Relaxed structures: P42/mnm IrO2(100) on I41/amd HfSiO4(101)

2 cells of IrO2(100) on 1 of HfSiO4(101), with [01-1] along [1-1-1]; the film is strained by +3.8% and −0.9% in the plane and −1.3% along its normal. The learned potential PET-MAD placed the film on the substrate, for up to three pairs of terminations. DFT then relaxed up to 6 Å on each side of the interface, with the rest of the substrate held and the rest of the film rigid, and the same atoms of each slab alone.

The interface (10 Hf, 12 Ir, 64 O and 10 Si atoms), relaxed in r2SCAN+rVV10:
96
Lattice="5.5123 0 0 1.6124 5.2712 0 0 0 48" pbc="T T F"
O 5.481 1.599 6.642
O 3.131 4.772 6.641
Hf 4.502 3.33 6.811
O 2.877 2.126 7.101
Si 0.278 0.205 7.382
O 6.062 4.485 7.459
Si 2.955 2.187 8.679
O 4.289 3.175 8.825
O 0.404 0.3 9.061
O 3.137 0.805 9.489
O 1.688 2.768 9.489
Hf 5.818 4.306 9.776
Hf 1.39 1.03 10.85
O 5.473 2.537 11.199
O 4.026 4.492 11.199
O 6.779 5.015 11.463
O 2.858 2.115 11.953
Si 4.162 3.079 11.973
O 1.097 0.812 13.095
Si 6.918 5.118 13.075
O 4.301 3.182 13.586
O 4.002 0.392 13.872
O 1.545 3.712 13.872
Hf 2.55 1.886 14.178
Hf 5.306 3.925 15.281
O 2.241 0.149 15.587
O 0.798 2.1 15.587
O 3.554 2.63 15.874
Si 0.937 0.693 16.384
O 6.758 5 16.364
Si 3.693 2.733 17.487
O 4.997 3.697 17.506
O 1.077 0.796 17.997
O 3.833 1.326 18.284
O 2.389 3.277 18.284
Hf 6.449 4.772 18.59
Hf 2.081 1.54 19.692
O 6.141 3.034 19.999
O 4.698 4.985 19.999
O 0.329 0.244 20.285
O 3.533 2.614 20.776
Si 4.837 3.579 20.795
Si 0.469 0.347 21.898
O 1.773 1.312 21.918
O 4.942 3.656 22.429
O 4.675 0.894 22.679
O 2.222 4.208 22.679
Hf 3.216 2.379 23.027
Hf 5.954 4.404 24.084
O 2.869 0.595 24.279
O 1.41 2.568 24.28
O 4.1 3.032 25.02
O 0.296 0.218 25.077
Si 1.611 1.19 25.097
O 5.769 4.266 26.239
O 1.77 1.306 26.645
Si 4.475 3.308 26.608
Hf 0.12 0.085 27.212
O 4.964 2.029 27.565
O 3.395 4.148 27.566
O 6.075 4.488 28.706
O 2.413 1.778 28.788
Ir 6.207 2.541 29.352
Ir 4.252 5.184 29.352
O 0.856 0.627 30.05
O 4.514 3.333 30.123
O 3.639 0.672 30.82
O 1.713 3.275 30.82
Ir 3.42 2.523 31.545
Ir 6.962 5.144 31.544
O 5.084 1.707 32.348
O 3.126 4.353 32.348
O 2.325 1.714 32.951
O 5.881 4.345 32.953
Ir 6.175 2.521 33.755
Ir 4.223 5.159 33.755
O 0.961 0.704 34.581
O 4.523 3.339 34.581
O 3.716 0.706 35.136
O 1.766 3.341 35.136
Ir 3.414 2.525 35.962
Ir 6.976 5.16 35.962
O 5.059 1.703 36.805
O 3.109 4.339 36.805
O 2.3 1.702 37.337
O 5.862 4.337 37.337
Ir 6.168 2.525 38.184
Ir 4.218 5.161 38.184
O 0.964 0.713 39.033
O 4.526 3.348 39.033
O 3.699 0.698 39.563
O 1.749 3.333 39.563
Ir 3.45 2.55 40.389
Ir 7.012 5.186 40.389
O 4.882 1.568 41.34
O 2.932 4.203 41.34

The strained slab of P42/mnm IrO2(100) alone (12 Ir and 24 O atoms), relaxed in r2SCAN+rVV10:
36
Lattice="5.5123 0 0 1.6124 5.2712 0 0 0 26.88" pbc="T T F"
O 2.199 1.614 7.033
O 5.761 4.25 7.033
Ir 6.186 2.525 7.923
Ir 4.236 5.16 7.923
O 0.926 0.672 8.726
O 4.488 3.308 8.726
O 3.68 0.67 9.315
O 1.73 3.306 9.315
Ir 3.402 2.503 10.119
Ir 6.964 5.139 10.119
O 5.05 1.683 10.95
O 3.1 4.319 10.949
O 2.288 1.68 11.51
O 5.851 4.315 11.51
Ir 6.154 2.5 12.339
Ir 4.204 5.136 12.339
O 0.943 0.683 13.163
O 4.505 3.318 13.163
O 3.697 0.685 13.719
O 1.748 3.321 13.719
Ir 3.395 2.504 14.545
Ir 6.958 5.14 14.545
O 5.041 1.683 15.387
O 3.091 4.318 15.387
O 2.282 1.681 15.919
O 5.844 4.316 15.919
Ir 6.15 2.504 16.767
Ir 4.2 5.14 16.767
O 0.946 0.692 17.615
O 4.508 3.328 17.615
O 3.68 0.677 18.146
O 1.73 3.312 18.146
Ir 3.431 2.53 18.972
Ir 6.994 5.165 18.972
O 4.864 1.547 19.922
O 2.914 4.183 19.922
